Relaxed structures from a DFT study of Al on Hf's site in a stack of amorphous HfO2 between W(110) electrodes with 6.2 more O per nm²

They can include metastable forms and reference structures, such as a clean host or a free molecule. Learned potentials proposed many of the starting structures, and made any amorphous part.

A periodic cell (AlHf51O118W80), relaxed in r2SCAN:
250
Lattice="10.3903 0 0 -0.9665 10.9352 0 -1.0394 0.0606 28.8357" pbc="T T T"
W 0.032 1.989 0.027
W 7.793 2.532 0.029
W 7.576 5.351 0.03
W 7.061 10.794 0.022
W 2.442 4.022 0.055
W -0.235 4.752 0.279
W 0.762 8.487 2.122
W 5.846 9.843 2.146
W 3.164 10.55 2.127
W 1.474 0.283 2.169
W 9.223 0.963 2.223
W 6.543 1.644 2.221
W 3.893 2.332 2.167
W 1.253 2.987 2.232
W 6.332 4.369 2.219
W 3.669 5.06 2.216
W 1.01 5.774 2.24
W 8.715 6.47 2.227
W 6.081 7.113 2.17
W 3.436 7.821 2.165
W 8.498 9.158 2.161
W 8.966 3.678 2.278
W 5.311 0.64 4.403
W 2.655 1.307 4.444
W 5.081 3.365 4.444
W 2.423 4.051 4.45
W 4.857 6.106 4.422
W 2.197 6.797 4.437
W -0.468 7.475 4.443
W 7.275 8.152 4.432
W 4.597 8.847 4.399
W 1.941 9.52 4.425
W -0.711 10.197 4.423
W 7.016 10.891 4.442
W 0.005 1.994 4.475
W 7.732 2.694 4.474
W -0.237 4.729 4.473
W 7.501 5.415 4.462
W 3.66 5.042 6.639
W 6.064 7.117 6.649
W 3.431 7.795 6.623
W 5.808 9.851 6.609
W 1.438 0.269 6.735
W 9.18 0.963 6.692
W 6.497 1.68 6.668
W 3.825 2.322 6.657
W 1.166 2.993 6.743
W 6.258 4.39 6.733
W 0.94 5.766 6.652
W 0.728 8.503 6.66
W 8.476 9.155 6.691
W 3.128 10.529 6.67
W 8.922 3.724 6.775
W 8.717 6.426 6.756
W 2.17 6.753 8.619
W 5.317 0.684 8.702
W 2.403 4.092 8.749
W 7.263 8.144 8.85
W 4.695 8.751 8.838
W 7.032 10.909 8.798
W 7.673 2.71 8.911
W 2.023 9.504 8.926
W -0.593 10.07 8.893
W 2.705 1.247 9.019
W 7.469 5.423 8.961
W 4.847 6.115 9.042
W -0.411 7.35 8.966
W -0.095 2.015 9.051
W 4.998 3.369 9.083
W -0.025 4.682 9.202
O 3.105 2.85 10.13
O 5.296 10.351 10.072
O 7.928 9.671 10.188
O 0.913 0.683 10.265
O 8.439 1.329 10.346
O 8.133 6.987 10.322
O 7.785 4.05 10.483
O 3.317 8.689 10.481
O 0.108 3.268 10.717
O 3.226 0.048 10.837
O 0.09 6.246 10.78
O 4.727 6.365 10.847
O 5.103 3.85 11.181
Hf 1.802 7.491 11.442
O 0.098 8.73 11.66
Hf 6.651 2.754 11.779
Hf 3.935 10.241 11.869
Hf 7.08 10.552 11.879
O 6.335 0.799 12.033
Al 4.264 5.185 12.101
Hf 0.623 10.673 12.074
Hf 9.187 7.261 12.159
O -0.428 0.262 12.446
O 5.562 9.102 12.419
O 2.676 6.036 12.475
Hf -0.004 2.482 12.581
O 2.446 9.054 12.829
O 1.892 1.676 12.915
O 8.379 2.61 12.853
O 8.008 8.893 12.888
O 5.385 5.944 13.33
O 3.574 4.026 13.448
O 0.25 6.626 13.453
O 7.985 6.501 13.635
O 4.253 0.303 13.679
O 5.834 2.867 13.71
O 0.114 4.127 13.71
Hf 6.279 7.782 13.796
O 0.36 9.987 14.098
O 7.787 0.151 14.215
Hf 3.489 2.147 14.236
Hf 1.846 5.173 14.182
O -0.38 1.512 14.544
Hf 8.769 10.269 14.532
Hf 7.984 2.299 14.849
Hf 2.283 9.766 14.776
O 7.502 4.282 14.947
Hf 5.47 4.637 14.852
Hf 9.269 5.612 14.953
O 4.659 8.687 14.953
O 7.276 8.857 15.297
O 2.01 3.281 15.397
O 3.585 5.546 15.562
O 2.465 0.789 15.689
O 2.297 8.003 15.847
O 4.497 3.013 15.892
O 0.784 5.641 15.863
O 5.937 6.617 15.885
Hf 5.655 10.268 15.854
O -0.96 7.563 15.956
O 6.721 1.394 16.206
Hf 0.659 1.881 16.288
O 9.29 3.004 16.353
O 3.596 10.436 16.419
O -1.455 10.884 16.459
Hf 4.047 7.337 16.665
O 8.375 5.568 16.89
Hf 7.558 7.483 16.95
Hf 2.934 4.247 17.212
Hf 0.762 7.365 17.168
O 0.73 9.503 17.336
O 6.283 9.245 17.463
Hf 5.536 2.384 17.585
Hf 3.041 0.068 17.65
O 0.971 3.376 17.736
O 4.983 4.457 17.805
O 2.682 6.248 17.751
Hf 9.329 4.196 18.048
O 3.544 2.052 18.166
O 7.401 3.231 18.214
O 1.146 0.962 18.265
O 0.099 5.794 18.433
Hf -1.04 10.208 18.424
O 8.787 8.21 18.514
O 4.191 8.421 18.61
O 5.875 0.575 18.65
O 6.629 6.776 18.751
O 8.525 0.072 19.036
O 1.326 7.815 19.156
O 2.573 4.278 19.297
Hf 6.264 4.829 19.385
Hf 5.822 9.748 19.433
O 2.355 10.637 19.574
Hf 1.543 2.564 19.7
O -0.682 2.674 19.694
Hf 7.827 1.888 19.762
O 5.728 2.771 19.836
O 8.26 5.139 19.765
Hf 1.394 5.801 19.969
Hf 2.821 8.559 20.127
Hf 8.202 7.153 20.189
O -0.54 9.913 20.331
Hf 4.723 1.089 20.409
O 6.752 8.572 20.852
O 4.27 9.889 20.883
O 6.95 0.602 21.001
O 3.145 2.227 20.977
O 2.916 6.64 21.04
O -0.292 6.791 20.999
O 0.901 4.106 21.16
O 5.911 5.24 21.253
O 0.889 1.446 21.593
O 7.848 2.943 21.631
O 1.856 9.195 21.863
Hf 0.164 10.271 22.061
Hf -0.532 3.015 22.181
O 7.812 6.894 22.427
O 4.908 1.112 22.485
O 4.177 8.101 22.814
Hf 6.956 1.358 22.945
Hf 7.041 4.896 22.896
Hf 6.174 8.145 22.92
Hf 3.524 10.045 22.892
Hf 2.486 2.294 22.951
Hf 3.375 6.175 23.021
Hf -0.494 6.752 22.984
O -1.195 4.797 23.069
O 8.981 1.297 23.211
O -0.862 8.915 23.161
O 2.687 0.236 23.255
O 5.759 10.145 23.354
O 3.065 4.207 23.462
O 1.467 6.73 23.503
O 5.467 6.148 23.595
O 6.345 3.199 23.696
O 0.655 2.643 23.857
O 3.674 10.148 24.921
O 0.834 0.131 25.005
O 3.075 2.074 24.995
O -0.806 7.029 25.036
O 6.246 8.18 25.009
O 6.806 1.174 25.123
Hf -0.728 1.408 25.118
O 7.295 5.298 25.164
O 3.374 6.368 25.213
O 1.123 8.979 25.18
Hf -0.948 9.167 25.267
O 7.853 10.44 25.251
Hf 1.871 10.974 25.387
O 8.713 3.15 25.486
Hf 2.846 4.029 25.647
O 0.983 4.958 25.55
Hf 5.787 10.136 25.646
O 4.864 4.336 25.721
Hf 1.457 7.022 25.712
Hf 6.545 3.144 25.764
Hf 5.49 6.34 25.82
Hf -1.126 5.079 26.116
O 0.041 6.626 27.257
O 4.711 7.637 27.343
O 2.752 0.164 27.39
O -0.112 1 27.354
O 2.393 2.984 27.437
O 7.251 4.107 27.44
O -0.703 9.095 27.364
O 4.533 10.409 27.417
O 5.191 2.3 27.456
O 2.064 8.258 27.455
O 6.95 9.655 27.47
O -0.326 3.781 27.631
W 4.387 0.626 28.748
W 1.642 1.297 28.728
W -1.327 7.457 28.715
W 6.392 7.997 28.725
W 3.676 8.8 28.714
W 1.006 9.512 28.732
W -1.716 10.299 28.717
W 4.034 3.407 28.83
W 4.017 6.047 28.798
W 1.388 6.723 28.812

A periodic cell (Hf52O118W80), relaxed in r2SCAN:
250
Lattice="10.3903 0 0 -0.9665 10.9352 0 -1.0394 0.0606 28.8357" pbc="T T T"
W 0.106 2.017 0.043
W 7.871 2.556 0.033
W 5.154 3.365 0.008
W 7.668 5.364 0.014
W 7.125 10.809 0.033
W 2.517 4.045 0.066
W -0.129 4.79 0.33
W 0.844 8.513 2.146
W 3.246 10.569 2.138
W 1.555 0.303 2.188
W 9.305 0.979 2.236
W 6.625 1.663 2.233
W 3.977 2.347 2.172
W 6.419 4.386 2.227
W 3.754 5.078 2.228
W 8.797 6.492 2.238
W 6.166 7.131 2.177
W 3.52 7.839 2.176
W 8.575 9.178 2.176
W 5.925 9.862 2.158
W 1.339 3.006 2.255
W 9.05 3.694 2.292
W 1.103 5.802 2.27
W 5.407 0.658 4.426
W 4.954 6.129 4.444
W 7.371 8.172 4.448
W 4.693 8.869 4.417
W 2.038 9.541 4.442
W -0.617 10.221 4.448
W 2.754 1.327 4.458
W 0.099 2.013 4.498
W 7.835 2.699 4.485
W 5.174 3.388 4.463
W 2.526 4.07 4.458
W -0.144 4.75 4.481
W 7.593 5.434 4.472
W 2.3 6.816 4.459
W -0.375 7.492 4.459
W 7.113 10.901 4.458
W 5.917 9.84 6.645
W 9.296 0.969 6.739
W 6.615 1.663 6.672
W 3.926 2.353 6.681
W 1.29 3.026 6.747
W 6.385 4.379 6.714
W 3.762 5.069 6.699
W 1.054 5.765 6.66
W 6.164 7.123 6.69
W 3.529 7.832 6.66
W 0.828 8.534 6.66
W 8.563 9.167 6.712
W 3.229 10.552 6.698
W 1.547 0.287 6.757
W 9.032 3.741 6.767
W 8.813 6.443 6.767
W 2.252 6.827 8.62
W 5.436 0.651 8.716
W 7.108 10.87 8.834
W 7.826 2.683 8.917
W 2.529 4.109 8.865
W 4.999 6.05 8.913
W -0.251 7.404 8.905
W 4.808 8.717 8.935
W -0.49 10.109 8.913
W 0.164 2.106 8.984
W 5.22 3.238 8.951
W 7.609 5.451 8.993
W 7.366 8.117 8.954
W 2.127 9.561 9.004
W 2.848 1.357 9.094
W 0.041 4.719 9.19
O 3.229 5.805 10.181
O 5.38 10.369 10.177
O 0.941 0.718 10.278
O 3.448 3.024 10.313
O 7.978 9.662 10.258
O 8.377 1.299 10.417
O 8.047 4.031 10.449
O 7.921 6.859 10.523
O 5.537 4.585 10.603
O 3.426 8.671 10.558
O 3.254 0.116 10.808
O 0.191 3.272 10.754
O 0.113 6.295 10.789
Hf 1.749 7.618 11.398
Hf 6.666 2.921 11.635
O 0 8.647 11.801
Hf 3.982 4.925 11.944
Hf 3.921 10.391 11.882
Hf 7.02 10.637 11.886
Hf 0.567 10.596 11.998
O 6.262 0.987 12.082
Hf 9.058 7.209 12.183
O 9.912 0.234 12.464
O 5.488 9.219 12.491
Hf -0.053 2.446 12.559
O 2.587 6.326 12.689
O 2.326 9.243 12.753
O 1.784 1.516 12.906
O 8.27 2.548 12.854
O 7.927 8.861 12.907
O 5.221 3.48 13.042
O 2.735 3.868 13.137
O 5.169 6.063 13.229
O 0.03 6.517 13.561
O 4.249 0.392 13.74
O 7.803 6.438 13.682
O -0.093 4.052 13.8
Hf 6.181 7.829 13.773
O 0.295 9.926 14.13
O 7.764 0.143 14.214
Hf 3.273 2.161 14.199
Hf 1.624 5.26 14.19
Hf 8.739 10.203 14.535
O -0.369 1.459 14.564
Hf 5.435 4.766 14.828
Hf 2.221 9.807 14.752
Hf 8.083 2.18 14.886
O 7.327 4.087 14.888
O 4.549 8.699 14.948
Hf 9.115 5.517 14.956
O 7.17 8.85 15.302
O 1.955 3.252 15.496
O 3.469 5.498 15.474
O 4.616 3.003 15.616
O 2.387 0.772 15.659
O 5.826 6.621 15.849
O 2.173 8.004 15.799
O 0.61 5.589 15.935
Hf 5.585 10.26 15.851
O -1.068 7.579 15.989
O 6.704 1.371 16.17
Hf 0.61 1.863 16.345
O 9.254 2.997 16.366
O 3.532 10.437 16.427
O -1.541 10.871 16.478
Hf 3.923 7.356 16.624
O 8.223 5.533 16.858
Hf 7.476 7.496 16.953
Hf 2.827 4.261 17.212
Hf 0.653 7.375 17.165
O 0.665 9.517 17.356
Hf 5.481 2.398 17.481
O 6.213 9.255 17.467
Hf 2.987 0.078 17.645
O 4.907 4.446 17.698
O 2.58 6.258 17.692
O 0.88 3.391 17.781
O 3.479 2.108 17.981
Hf 9.253 4.213 18.056
O 7.322 3.233 18.177
O 1.09 0.971 18.283
Hf -1.101 10.205 18.444
O -0.016 5.824 18.459
O 8.7 8.215 18.528
O 5.818 0.612 18.622
O 4.087 8.42 18.556
O 6.541 6.777 18.734
O 8.46 0.083 19.045
O 1.253 7.818 19.155
O 2.504 4.307 19.295
Hf 6.17 4.832 19.343
Hf 5.766 9.772 19.43
O 2.314 10.681 19.561
Hf 7.742 1.906 19.742
Hf 1.451 2.594 19.724
O -0.769 2.685 19.682
O 8.165 5.124 19.743
O 5.636 2.796 19.796
Hf 1.302 5.823 19.988
Hf 2.758 8.566 20.113
Hf 8.118 7.135 20.199
O -0.596 9.927 20.348
Hf 4.682 1.107 20.409
O 6.684 8.574 20.835
O 3.088 2.239 20.947
O 4.213 9.887 20.863
O 6.872 0.616 20.983
O 2.847 6.656 21.029
O -0.371 6.791 21.011
O 0.819 4.113 21.153
O 5.864 5.253 21.22
O 0.831 1.461 21.59
O 7.779 2.935 21.625
O 1.8 9.209 21.848
Hf 0.108 10.276 22.084
Hf -0.603 3.012 22.199
O 7.751 6.901 22.417
O 4.858 1.125 22.476
O 4.122 8.11 22.808
Hf 6.91 1.36 22.948
Hf 2.44 2.3 22.945
Hf 6.979 4.897 22.884
Hf 6.12 8.151 22.919
Hf 3.477 10.054 22.89
O 9.125 4.8 23.042
Hf 3.321 6.185 23.023
Hf -0.557 6.754 23.01
O 2.647 0.245 23.243
O 8.934 1.305 23.218
O -0.907 8.906 23.179
O 5.713 10.152 23.339
O 3.025 4.213 23.443
O 1.411 6.73 23.499
O 5.416 6.154 23.58
O 6.295 3.2 23.693
O 0.613 2.653 23.853
O 3.638 10.168 24.915
O 0.801 0.127 24.975
O 3.023 2.08 24.984
O 6.214 8.188 24.998
O 6.776 1.178 25.116
Hf -0.752 1.419 25.136
O 7.251 5.304 25.147
O -0.851 7.028 25.063
O 3.342 6.374 25.204
O 1.093 8.98 25.184
Hf -0.979 9.166 25.295
O 7.827 10.452 25.252
Hf 1.833 10.977 25.391
O 8.694 3.162 25.476
Hf 2.809 4.037 25.643
O 0.952 4.965 25.559
O 4.825 4.339 25.728
Hf 1.429 7.021 25.723
Hf 5.778 10.142 25.655
Hf 6.514 3.148 25.763
Hf 5.47 6.338 25.819
Hf -1.188 5.084 26.184
O -0.067 1.028 27.345
O 0.057 6.645 27.282
O 2.809 0.181 27.391
O 2.457 3 27.448
O 7.282 4.114 27.396
O 4.757 7.646 27.352
O -0.651 9.124 27.376
O 4.581 10.417 27.422
O 5.248 2.312 27.464
O 2.112 8.261 27.455
O 6.999 9.662 27.476
O -0.294 3.793 27.648
W 1.714 1.325 28.738
W -1.264 7.491 28.745
W 6.461 8.011 28.731
W 3.731 8.815 28.72
W 1.074 9.527 28.744
W -1.65 10.333 28.732
W 4.448 0.634 28.76
W 4.105 6.064 28.814
W 1.453 6.74 28.823
